Relaxed surfaces of V9Cu15O32 (C2/m)

Miller indices refer to the conventional cell with roughly a = 11.4 Å, b = 11.4 Å, c = 9.3 Å, beta = 90.2°. A slab's termination, or an adsorbate's site, needn't be the most stable one. Unless it was free, the lattice is the bulk crystal's, which may come from another functional.

A (001) slab (30 Cu, 64 O and 18 V atoms, net moment 8 μB), relaxed in r2SCAN with the first 68 atoms held:
112
Lattice="8.0106 0 0 -0.0342 8.0106 0 0 0 33.4642" pbc="T T F"
O 6.049 0.009 11.835
O 3.982 2.016 11.79
O 1.999 3.99 11.79
O -0.017 6.049 11.835
V 0 0 12.006
Cu 1.996 2.004 11.993
Cu 3.988 4.005 12.006
Cu 5.981 6.006 12.019
O 7.994 1.961 12.177
O 5.977 4.02 12.222
O 3.995 5.994 12.222
O 1.927 8.002 12.177
V 6.96 2.991 13.2
V 2.962 6.973 13.2
O 5.94 1.97 14.145
O 1.944 5.948 14.145
O 7.98 3.977 14.201
O 3.943 7.997 14.201
O 7.924 7.958 14.198
Cu 3.961 1.975 14.39
Cu 1.958 3.97 14.39
Cu 7.942 5.944 14.354
Cu 5.91 7.967 14.354
O 1.964 1.973 14.55
O 3.942 3.959 14.583
O 5.967 5.992 14.636
V 0.91 0.914 15.411
V 4.942 4.963 15.592
O 7.903 1.891 16.407
O 1.857 7.911 16.407
O 5.949 3.913 16.559
O 3.887 5.966 16.559
Cu 5.932 1.912 16.732
Cu 7.914 3.926 16.732
Cu 1.886 5.94 16.732
Cu 3.892 7.931 16.732
O 3.931 1.886 16.905
O 1.869 3.939 16.905
O 7.926 5.96 17.058
O 5.927 7.951 17.058
V 2.877 2.889 17.872
V 6.908 6.937 18.054
O 1.852 1.859 18.828
O 3.876 3.892 18.881
O 5.854 5.879 18.914
Cu 7.887 1.908 19.11
Cu 5.86 3.882 19.074
Cu 3.857 5.876 19.074
Cu 1.874 7.895 19.11
O 5.874 1.903 19.319
O 7.848 3.875 19.263
O 1.878 5.882 19.319
O 3.841 7.865 19.263
O 7.87 7.904 19.267
V 4.856 0.879 20.264
V 0.858 4.86 20.264
O 3.823 1.857 21.242
O 1.841 3.831 21.242
O 7.835 5.89 21.287
O 5.856 7.86 21.287
Cu 1.837 1.845 21.445
Cu 3.83 3.846 21.458
Cu 5.822 5.847 21.471
V 7.818 7.852 21.458
O 7.835 1.802 21.629
O 1.769 7.843 21.629
O 5.819 3.861 21.675
O 3.837 5.835 21.675
O 3.508 1.723 7.17
O 1.708 3.516 7.17
Cu 5.115 1.11 7.42
Cu 1.088 5.12 7.42
O 6.742 0.518 7.579
O 0.489 6.745 7.579
V 2.862 2.874 8.191
V 7.241 7.272 8.528
O 4.037 4.055 8.906
O 6.036 6.062 9.018
Cu 5.983 4.07 9.402
Cu 4.045 6 9.402
O 1.953 1.962 9.463
Cu 2.111 0.02 9.712
Cu 0.011 2.111 9.712
O 7.97 4.074 9.804
O 4.04 7.987 9.804
O 6.022 2.117 9.888
O 2.091 6.031 9.888
O 0.109 0.11 9.972
V 5.02 1.043 10.807
V 1.022 5.024 10.807
V 6.796 2.827 22.658
V 2.798 6.808 22.658
O 7.709 7.742 23.492
O 5.727 1.82 23.576
O 1.796 5.735 23.576
O 7.859 3.777 23.66
O 3.744 7.875 23.66
Cu 7.807 5.74 23.752
Cu 5.707 7.832 23.752
O 5.865 5.89 24.002
Cu 3.773 1.851 24.062
Cu 1.835 3.781 24.062
O 1.782 1.789 24.446
O 3.78 3.797 24.558
V 0.577 0.579 24.936
V 4.956 4.977 25.273
O 7.328 1.107 25.885
O 1.075 7.333 25.885
Cu 6.73 2.732 26.044
Cu 2.703 6.741 26.044
O 6.109 4.336 26.295
O 4.31 6.128 26.295

A (001) slab (30 Cu, 64 O and 18 V atoms, net moment 8 μB), relaxed in r2SCAN with the first 76 atoms held:
112
Lattice="8.0106 0 0 -0.0342 8.0106 0 0 0 35.2875" pbc="T T F"
V 0 0 11.681
Cu 1.996 2.004 11.668
Cu 3.988 4.005 11.681
Cu 5.981 6.006 11.693
O 7.994 1.961 11.851
O 5.977 4.02 11.897
O 3.995 5.994 11.897
O 1.927 8.002 11.851
V 6.96 2.991 12.875
V 2.962 6.973 12.875
O 5.94 1.97 13.819
O 1.944 5.948 13.819
O 7.98 3.977 13.875
O 3.943 7.997 13.875
O 7.924 7.958 13.872
Cu 7.942 5.944 14.028
Cu 5.91 7.967 14.028
Cu 3.961 1.975 14.065
Cu 1.958 3.97 14.065
O 1.964 1.973 14.225
O 3.942 3.959 14.258
O 5.967 5.992 14.31
V 0.91 0.914 15.085
V 4.942 4.963 15.266
O 7.903 1.891 16.081
O 1.857 7.911 16.081
O 5.949 3.913 16.233
O 3.887 5.966 16.233
Cu 5.932 1.912 16.407
Cu 7.914 3.926 16.407
Cu 1.886 5.94 16.407
Cu 3.892 7.931 16.407
O 3.931 1.886 16.58
O 1.869 3.939 16.58
O 7.926 5.96 16.732
O 5.927 7.951 16.732
V 2.877 2.889 17.547
V 6.908 6.937 17.728
O 1.852 1.859 18.503
O 3.876 3.892 18.555
O 5.854 5.879 18.588
Cu 5.86 3.882 18.748
Cu 3.857 5.876 18.748
Cu 7.887 1.908 18.785
Cu 1.874 7.895 18.785
O 7.848 3.875 18.938
O 3.841 7.865 18.938
O 7.87 7.904 18.941
O 5.874 1.903 18.994
O 1.878 5.882 18.994
V 4.856 0.879 19.938
V 0.858 4.86 19.938
O 3.823 1.857 20.916
O 1.841 3.831 20.916
O 7.835 5.89 20.962
O 5.856 7.86 20.962
Cu 1.837 1.845 21.12
Cu 3.83 3.846 21.133
Cu 5.822 5.847 21.146
V 7.818 7.852 21.133
O 7.835 1.802 21.304
O 5.819 3.861 21.349
O 3.837 5.835 21.349
O 1.769 7.843 21.304
V 6.801 2.832 22.327
V 2.803 6.813 22.327
O 5.781 1.811 23.272
O 7.822 3.818 23.327
O 1.786 5.789 23.272
O 3.784 7.838 23.327
O 7.766 7.799 23.324
Cu 3.803 1.816 23.517
Cu 1.8 3.81 23.517
Cu 7.783 5.785 23.48
Cu 5.751 7.808 23.48
O 1.806 1.813 23.677
O 6.34 0.18 7.461
O 0.153 6.34 7.461
V 7.095 7.126 8.359
O 5.893 5.918 9.142
Cu 6.05 4.099 9.325
Cu 4.073 6.068 9.325
Cu 2.029 0.023 9.414
O 3.895 0.157 9.445
Cu 0.014 2.029 9.414
O 0.14 3.895 9.445
O 5.872 2.243 9.529
O 2.218 5.882 9.529
O 0.177 0.178 9.639
V 4.947 1.112 10.409
V 1.091 4.952 10.409
O 6.046 0.041 11.359
O 0.015 6.046 11.359
O 3.96 2.037 11.502
O 2.02 3.969 11.502
O 3.818 3.834 23.838
O 5.845 5.871 23.762
V 0.728 0.731 24.554
V 4.851 4.872 24.801
O 7.616 1.622 25.489
O 1.589 7.623 25.489
O 5.947 3.891 25.708
O 3.866 5.963 25.708
Cu 5.744 1.809 25.776
Cu 7.82 3.744 25.828
Cu 1.784 5.752 25.776
Cu 3.711 7.836 25.828
O 3.917 1.645 25.946
O 1.628 3.924 25.946
V 2.749 2.761 26.974
O 1.791 1.799 27.829
O 3.648 3.664 27.943
